Relaxed structures from a DFT study of Te on As's site at the As core of the 90° Shockley partial in GaAs (F-43m)

They can include metastable forms and reference structures, such as a clean host or a free molecule. Learned potentials proposed many of the starting structures, and made any amorphous part.

The defect in the dipole's cell (As287Ga288Te, net moment 1 μB), relaxed in r2SCAN:
576
Lattice="19.6274 -19.6999 0.0151 21.968 19.6999 -0.0305 0 0 16.0337" pbc="T T T"
Ga 22.727 -15.994 0.009
As 15.686 -13.529 0.008
As 22.626 -13.537 0.008
Ga 18.01 -12.706 0.01
As 10.976 -10.256 0.017
As 17.972 -10.248 0.009
As 24.88 -10.234 0.003
Ga 20.293 -9.433 0.008
As 20.322 -6.977 0.011
As 27.201 -6.988 0.005
Ga 22.638 -6.154 0.008
Ga 29.504 -6.197 0.02
Ga 8.594 -6.113 0.015
Ga 15.703 -6.141 0.002
As 8.504 -3.658 0.015
As 15.828 -3.686 -0.002
As 22.75 -3.698 0.012
As 29.551 -3.744 0.011
Ga 3.813 -2.863 0.011
Ga 18.188 -2.872 0.006
Ga 25.064 -2.866 0.003
As 18.524 -0.428 0.006
As 25.386 -0.42 -0.009
Ga 1.115 0.417 0.018
Ga 20.842 0.418 -0.007
As 28.086 2.841 0.006
As 35.478 2.814 0.023
As 21.131 2.867 0.003
As 14.356 2.998 -0.007
Ga 16.638 3.746 0.003
Ga 23.459 3.706 0.004
Ga 37.787 3.715 -0.009
As 30.578 6.128 0.032
As 16.709 6.18 0.007
As 23.573 6.162 0.003
Ga 19.001 6.986 0
Ga 25.896 6.986 0.011
Ga 32.935 6.954 0.004
As 12.132 9.41 -0.013
As 19.023 9.432 0.001
As 25.94 9.445 -0.001
Ga 14.43 10.198 0.023
Ga 21.318 10.263 -0.007
Ga 28.264 10.269 0.008
As 21.282 12.718 -0.014
As 28.244 12.731 -0.009
Ga 16.694 13.448 -0.01
Ga 23.583 13.545 -0.016
As 23.477 16 -0.027
Ga 18.863 16.789 -0.022
As 3.454 -0.413 0.075
Ga 7.91 0.399 0.057
As 14.408 12.636 0.06
Ga 31.863 -3.049 0.198
Ga 30.418 3.669 0.235
Ga 13.884 0.616 0.273
As 32.413 -0.658 0.7
Ga 11.641 0.609 1.305
As 34.712 -0.627 1.737
Ga 12.178 -6.048 1.943
As 12.24 -3.568 1.853
As 10.967 2.93 1.897
Ga 8.704 7.012 1.947
As 16.998 -16.817 2.014
Ga 19.3 -15.981 2.016
As 19.175 -13.53 2.012
As 26.046 -13.505 1.99
Ga 14.477 -12.74 2.013
Ga 21.482 -12.711 2.01
As 14.466 -10.26 2.008
As 21.442 -10.258 2.009
As 28.306 -10.258 1.991
Ga 30.615 -9.51 2.002
Ga 9.813 -9.386 2.027
Ga 16.803 -9.432 2.015
Ga 23.745 -9.43 2.01
As 30.605 -7.083 2.008
As 16.838 -6.966 2.022
As 23.77 -6.979 2.01
As 9.828 -6.895 2.014
Ga 19.176 -6.154 2.017
Ga 26.075 -6.171 2.006
As 5.027 -3.665 2.023
As 19.297 -3.696 2.025
As 26.161 -3.715 2.005
Ga 35.11 -3.045 1.996
Ga 21.632 -2.863 2.015
Ga 28.467 -2.929 2.015
Ga 14.684 -2.81 1.982
As 28.731 -0.466 1.952
As 21.918 -0.412 2.018
Ga 17.495 0.406 2.038
Ga 24.252 0.427 1.985
Ga 39.303 0.431 1.976
As 4.239 2.873 1.998
As 17.711 2.863 2.008
As 24.598 2.874 2.012
Ga 34.15 3.587 2.002
Ga 20.012 3.694 2.011
Ga 26.958 3.687 2.032
Ga 6.494 3.755 1.96
Ga 13.209 3.817 1.971
As 20.123 6.149 2.006
As 34.1 6.08 1.995
As 13.268 6.236 2.003
As 27.068 6.153 2.014
Ga 15.573 6.978 2.011
Ga 22.428 6.987 2.008
As 15.582 9.412 2.022
As 22.469 9.445 2.001
As 29.455 9.446 2.014
Ga 17.871 10.231 2.007
Ga 24.78 10.278 2.002
As 17.838 12.677 2.004
As 24.76 12.737 1.993
Ga 20.12 13.518 1.993
Ga 27.077 13.575 1.998
As 20.017 15.971 1.981
Ga 22.294 16.815 1.978
As 21.98 19.273 1.986
Ga 32.894 -6.318 2.108
Ga 7.347 -2.789 2.062
As 15.205 -0.401 2.064
Ga 4.653 0.426 2.064
As 31.692 2.763 2.143
Ga 29.413 6.964 2.051
As 32.862 -3.889 2.221
As 7.035 -0.336 2.203
Ga 30.982 0.386 2.404
As 11.752 -0.362 3.634
Ga 11.192 -2.749 3.914
As 38.092 -0.432 3.905
Ga 27.635 0.395 3.931
Ga 35.712 0.409 3.858
Ga 9.857 3.802 3.926
As 9.845 6.233 3.944
As 20.446 -16.822 4.018
Ga 22.738 -15.992 4.021
As 15.678 -13.541 4.012
As 22.622 -13.542 4.015
Ga 18.004 -12.716 4.013
Ga 24.913 -12.72 4.009
As 10.978 -10.259 4.023
As 17.973 -10.258 4.013
As 24.867 -10.274 4.011
Ga 27.162 -9.477 4.001
Ga 13.304 -9.385 4.004
Ga 20.294 -9.439 4.013
As 20.329 -6.983 4.015
As 27.158 -7.044 4.01
As 13.322 -6.898 3.983
Ga 29.468 -6.335 4.012
Ga 22.642 -6.154 4.013
Ga 15.68 -6.109 4.024
Ga 8.672 -5.997 4.025
As 29.455 -3.92 4.002
As 36.244 -3.774 4.019
As 22.758 -3.699 4.013
As 15.774 -3.644 4.035
As 8.701 -3.491 4.029
Ga 3.789 -2.874 4.016
Ga 18.156 -2.852 4.028
Ga 25.073 -2.876 4.008
As 3.452 -0.419 4.018
As 25.331 -0.421 3.997
Ga 1.139 0.424 3.996
As 28.129 2.828 4.035
As 14.28 2.867 3.96
As 21.137 2.87 4.018
As 35.415 2.853 3.981
As 7.574 2.999 3.99
Ga 16.575 3.676 4.005
Ga 23.462 3.71 4.016
Ga 37.755 3.702 3.971
As 16.679 6.13 4.012
As 23.584 6.17 4.01
Ga 32.93 6.95 4.008
Ga 12.136 7.015 4.005
Ga 18.976 6.955 4.009
Ga 25.911 7.002 4.013
As 12.129 9.442 4.011
As 19.011 9.407 4.006
As 25.962 9.469 4.004
Ga 14.44 10.184 4.035
Ga 21.306 10.249 4.005
Ga 28.292 10.314 4.01
As 21.275 12.704 3.997
As 28.304 12.794 3.997
Ga 16.691 13.474 4.012
Ga 23.573 13.535 3.994
As 23.462 15.988 3.984
Ga 18.858 16.814 3.972
As 18.499 -0.409 4.093
Ga 14.05 0.394 4.051
Ga 20.839 0.419 4.052
Ga 30.549 3.609 4.136
As 30.587 6.099 4.066
As 14.428 12.612 4.07
Ga 31.669 -3.054 4.217
Ga 8.073 0.611 4.289
As 31.148 -0.645 4.726
Ga 10.309 0.6 5.329
As 28.864 -0.617 5.784
As 34.797 -0.481 5.899
Ga 39.258 0.419 5.923
As 10.938 2.923 5.908
As 16.96 -16.825 6.009
Ga 19.274 -15.994 6.017
As 19.164 -13.539 6.02
As 26.046 -13.502 6.027
Ga 14.509 -12.698 6.014
Ga 21.474 -12.721 6.02
As 21.434 -10.266 6.02
As 28.31 -10.258 6.006
As 14.486 -10.232 6.004
Ga 30.611 -9.484 6.032
Ga 9.813 -9.386 6.026
Ga 16.819 -9.421 6.016
Ga 23.737 -9.441 6.014
As 30.604 -7.054 6.04
As 16.856 -6.963 6.012
As 23.759 -6.991 6.019
As 9.827 -6.898 6.026
Ga 19.191 -6.152 6.018
Ga 26.064 -6.199 6.017
Ga 12.175 -6.05 6.007
As 26.131 -3.752 6.02
As 5.002 -3.694 6.012
As 19.318 -3.697 6.017
As 12.227 -3.565 6.007
Ga 28.432 -3.023 5.992
Ga 21.655 -2.865 6.021
Ga 35.083 -2.948 6
Ga 7.309 -2.809 6.013
As 21.981 -0.417 6.034
Ga 24.301 0.435 6.022
As 4.238 2.879 6.013
As 17.684 2.861 6.019
As 24.608 2.883 6.019
Ga 13.228 3.712 5.973
Ga 19.998 3.686 6.015
Ga 26.963 3.7 6.011
Ga 34.23 3.69 6.023
Ga 6.502 3.758 6.02
As 20.116 6.144 6.014
As 13.254 6.161 5.994
As 27.068 6.164 6.017
As 34.154 6.154 6.003
Ga 15.554 6.948 6.017
Ga 8.71 7.003 5.966
Ga 22.424 6.98 6.011
Ga 29.409 6.983 6.039
As 15.578 9.387 6.032
As 22.465 9.437 6.008
As 29.451 9.458 6.016
Ga 17.868 10.214 6.009
Ga 24.776 10.265 6.006
As 17.844 12.66 6.003
As 24.75 12.722 5.998
Ga 20.119 13.526 5.997
Ga 27.064 13.555 5.994
As 20.014 15.985 5.98
Ga 22.293 16.827 5.984
As 21.982 19.287 5.962
Ga 32.902 -6.299 6.079
As 32.872 -3.864 6.143
Ga 14.638 -2.781 6.062
As 6.754 -0.4 6.095
Ga 4.477 0.417 6.055
Ga 17.31 0.417 6.087
As 31.906 2.818 6.126
As 14.919 -0.332 6.206
Ga 32.56 0.427 6.397
As 10.199 -0.387 7.638
Ga 10.815 -2.773 7.914
Ga 27.904 0.41 7.946
Ga 35.934 0.383 7.87
Ga 9.872 3.772 7.928
As 20.437 -16.824 8.021
Ga 22.728 -15.993 8.025
As 15.683 -13.53 8.021
As 22.627 -13.537 8.024
Ga 18.006 -12.706 8.026
Ga 24.909 -12.676 8.018
As 10.98 -10.246 8.032
As 17.973 -10.247 8.025
As 24.881 -10.233 8.02
Ga 13.316 -9.411 8.011
Ga 20.294 -9.431 8.025
Ga 27.185 -9.433 8.01
As 20.329 -6.973 8.027
As 27.204 -6.986 8.023
As 13.356 -6.94 7.99
Ga 29.51 -6.199 8.04
Ga 8.595 -6.112 8.032
Ga 15.706 -6.138 8.019
Ga 22.647 -6.15 8.026
As 36.24 -3.801 7.983
As 8.504 -3.657 8.034
As 15.832 -3.683 8.016
As 22.771 -3.69 8.028
As 29.562 -3.742 8.036
Ga 3.813 -2.862 8.028
Ga 18.192 -2.869 8.025
Ga 25.095 -2.864 8.027
As 18.531 -0.425 8.027
As 25.509 -0.42 7.961
As 38.232 -0.438 7.957
Ga 1.114 0.418 8.034
Ga 20.853 0.418 8.018
As 35.443 2.824 8.006
As 7.629 2.88 8
As 21.131 2.868 8.02
As 28.175 2.857 7.988
As 14.353 2.999 8.012
Ga 16.634 3.748 8.023
Ga 23.457 3.708 8.017
Ga 37.756 3.712 7.996
As 30.595 6.114 8.031
As 9.839 6.205 7.965
As 16.707 6.182 8.025
As 23.574 6.164 8.018
Ga 12.136 6.98 7.996
Ga 18.998 6.988 8.018
Ga 25.9 6.983 8.018
Ga 32.932 6.968 8.002
As 12.131 9.411 8.008
As 19.022 9.434 8.018
As 25.941 9.444 8.014
Ga 14.433 10.188 8.033
Ga 21.316 10.265 8.011
Ga 28.263 10.275 8.017
As 21.282 12.72 8.003
As 28.244 12.735 8.006
Ga 16.691 13.456 7.998
Ga 23.582 13.548 8.002
As 23.477 16.002 7.99
Ga 18.857 16.796 7.985
As 3.453 -0.412 8.092
Ga 7.91 0.399 8.075
Ga 30.574 3.628 8.06
As 14.413 12.622 8.063
Ga 31.877 -3.029 8.2
Ga 13.88 0.618 8.292
As 32.448 -0.634 8.657
Ga 11.639 0.61 9.324
As 34.725 -0.632 9.737
As 12.241 -3.566 9.87
As 10.965 2.931 9.915
As 16.996 -16.817 10.011
Ga 19.298 -15.981 10.025
As 19.175 -13.529 10.026
As 26.046 -13.504 10.007
Ga 14.483 -12.734 10.026
Ga 21.482 -12.71 10.027
As 14.47 -10.255 10.023
As 21.445 -10.255 10.026
As 28.305 -10.255 10.01
Ga 30.612 -9.501 10.024
Ga 9.816 -9.383 10.04
Ga 16.807 -9.428 10.031
Ga 23.748 -9.426 10.028
As 30.601 -7.073 10.036
As 16.844 -6.962 10.038
As 23.777 -6.974 10.029
As 9.829 -6.893 10.031
Ga 19.183 -6.15 10.033
Ga 26.083 -6.161 10.027
Ga 12.179 -6.046 9.959
As 5.026 -3.666 10.041
As 19.31 -3.691 10.04
As 26.186 -3.705 10.032
Ga 35.12 -3.05 10.002
Ga 21.649 -2.858 10.03
Ga 14.684 -2.809 9.999
As 28.823 -0.458 10.014
As 21.977 -0.41 10.017
Ga 24.34 0.419 9.981
Ga 39.287 0.428 9.976
As 4.239 2.874 10.015
As 17.711 2.865 10.026
As 24.617 2.872 10.008
Ga 34.153 3.598 10.001
Ga 20.012 3.697 10.027
Ga 26.977 3.675 10.006
Ga 6.493 3.756 9.978
Ga 13.207 3.819 9.989
As 27.077 6.146 10.014
As 34.108 6.089 9.996
As 13.267 6.237 10.021
As 20.123 6.152 10.022
Ga 8.704 7.014 9.965
Ga 15.571 6.98 10.029
Ga 22.428 6.988 10.022
Ga 29.415 6.975 10.026
As 15.58 9.415 10.04
As 22.469 9.446 10.017
As 29.456 9.453 10.019
Ga 17.869 10.233 10.021
Ga 24.78 10.277 10.015
As 17.835 12.68 10.014
As 24.759 12.737 10.009
Ga 20.117 13.521 10.008
Ga 27.077 13.575 10.015
As 20.011 15.974 9.99
Ga 22.289 16.816 9.991
As 21.969 19.273 9.996
Ga 32.9 -6.336 10.104
Ga 28.499 -2.918 10.053
Ga 7.346 -2.789 10.08
As 15.205 -0.4 10.08
Ga 4.652 0.426 10.081
Ga 17.494 0.408 10.054
As 31.709 2.785 10.095
As 32.885 -3.918 10.195
As 7.034 -0.336 10.22
Ga 31.113 0.393 10.399
As 11.752 -0.362 11.652
Ga 11.191 -2.75 11.931
As 38.099 -0.434 11.919
Ga 35.715 0.391 11.86
Ga 30.416 3.703 11.941
Ga 9.856 3.803 11.944
As 20.444 -16.822 12.031
Ga 22.736 -15.991 12.037
As 15.683 -13.541 12.026
As 22.623 -13.54 12.031
Ga 18.008 -12.714 12.029
Ga 24.914 -12.715 12.026
As 10.981 -10.258 12.04
As 17.976 -10.256 12.03
As 24.87 -10.269 12.029
Ga 27.165 -9.466 12.02
Ga 13.307 -9.382 12.018
Ga 20.297 -9.437 12.03
As 20.333 -6.981 12.031
As 27.165 -7.031 12.032
As 13.324 -6.896 11.999
Ga 29.466 -6.291 12.039
Ga 15.682 -6.108 12.039
Ga 22.647 -6.149 12.031
Ga 8.672 -5.998 12.042
As 36.25 -3.785 12.028
As 22.769 -3.695 12.03
As 15.777 -3.643 12.049
As 8.7 -3.492 12.047
Ga 3.786 -2.874 12.032
Ga 18.16 -2.851 12.039
Ga 25.087 -2.869 12.036
As 3.447 -0.42 12.033
As 25.376 -0.419 12.017
Ga 1.132 0.423 12.008
Ga 20.861 0.417 12.046
Ga 27.711 0.354 12.037
As 28.087 2.825 12.04
As 35.447 2.843 11.964
As 14.281 2.867 11.976
As 21.146 2.869 12.026
As 7.573 2.999 12.007
Ga 16.575 3.679 12.023
Ga 23.476 3.703 12.021
Ga 37.783 3.701 11.978
As 16.679 6.134 12.03
As 9.845 6.234 11.961
As 23.588 6.165 12.02
Ga 12.135 7.018 12.022
Ga 18.977 6.957 12.025
Ga 25.913 6.997 12.014
Ga 32.947 6.951 12.005
As 12.128 9.444 12.028
As 19.01 9.409 12.022
As 25.963 9.465 12.015
Ga 21.305 10.25 12.021
Ga 28.293 10.309 12.022
As 21.272 12.705 12.013
As 28.304 12.791 12.013
Ga 16.691 13.467 12.024
Ga 23.571 13.534 12.01
As 23.458 15.988 11.999
Ga 18.86 16.81 11.987
As 29.487 -3.875 12.051
As 18.514 -0.408 12.097
Ga 14.05 0.394 12.067
As 30.58 6.151 12.065
Ga 14.438 10.19 12.054
As 14.423 12.617 12.086
Ga 31.743 -3.059 12.18
Ga 8.072 0.611 12.306
As 31.318 -0.69 12.584
Ga 10.309 0.6 13.346
As 34.914 -0.515 13.95
Ga 39.259 0.415 13.942
As 10.938 2.923 13.924
As 16.967 -16.827 14.027
Ga 19.28 -15.995 14.034
As 19.166 -13.539 14.037
As 26.046 -13.501 14.044
Ga 14.524 -12.69 14.031
Ga 21.475 -12.719 14.037
As 21.437 -10.263 14.037
As 28.311 -10.255 14.022
As 14.488 -10.227 14.02
Ga 30.611 -9.476 14.048
Ga 9.814 -9.39 14.043
Ga 16.823 -9.42 14.032
Ga 23.739 -9.434 14.031
As 16.855 -6.963 14.028
As 23.763 -6.985 14.038
As 9.827 -6.901 14.043
Ga 19.19 -6.152 14.033
Ga 26.068 -6.178 14.037
Ga 12.175 -6.051 14.024
As 5.001 -3.696 14.028
As 19.314 -3.698 14.03
As 26.154 -3.733 14.046
As 12.227 -3.566 14.023
Ga 35.11 -2.985 14.028
Ga 21.65 -2.866 14.033
Ga 28.44 -2.91 14.021
Ga 7.307 -2.809 14.029
As 28.912 -0.524 13.956
As 21.971 -0.419 14.04
Ga 24.289 0.428 14.026
As 4.236 2.879 14.029
As 17.69 2.86 14.032
As 24.605 2.879 14.034
Ga 13.229 3.712 13.99
Ga 20.006 3.683 14.027
Ga 26.951 3.718 14.034
Ga 34.424 3.725 14.033
Ga 6.5 3.759 14.036
As 20.119 6.143 14.028
As 13.255 6.161 14.01
As 27.056 6.174 14.033
As 34.161 6.165 14.021
Ga 8.71 7.006 13.982
Ga 15.553 6.953 14.036
Ga 22.428 6.976 14.024
As 22.465 9.434 14.022
As 29.451 9.458 14.036
Ga 17.868 10.214 14.027
Ga 24.777 10.261 14.02
As 17.841 12.66 14.021
As 24.75 12.719 14.013
Ga 20.117 13.525 14.014
Ga 27.064 13.551 14.011
As 20.012 15.984 13.999
Ga 22.292 16.826 14.002
As 21.984 19.286 13.979
As 30.605 -7.046 14.055
Ga 32.903 -6.289 14.103
Ga 14.639 -2.782 14.076
As 6.752 -0.401 14.11
Ga 4.474 0.416 14.069
Ga 17.317 0.416 14.094
Te 31.876 2.781 14.138
Ga 29.39 6.985 14.061
As 15.575 9.394 14.053
As 32.88 -3.856 14.164
As 14.924 -0.333 14.218
Ga 32.639 0.173 14.393
As 10.199 -0.388 15.654
Ga 10.815 -2.774 15.93
Ga 27.748 0.381 15.931
Ga 35.973 0.374 15.932
Ga 9.872 3.772 15.944
As 20.436 -16.824 16.041
Ga 24.908 -12.676 16.035
Ga 13.313 -9.416 16.03
Ga 27.184 -9.434 16.025
As 13.353 -6.944 16.007
As 36.247 -3.812 16.022
As 38.262 -0.442 15.994
As 7.629 2.88 16.016
As 9.84 6.205 15.98
Ga 12.137 6.979 16.011
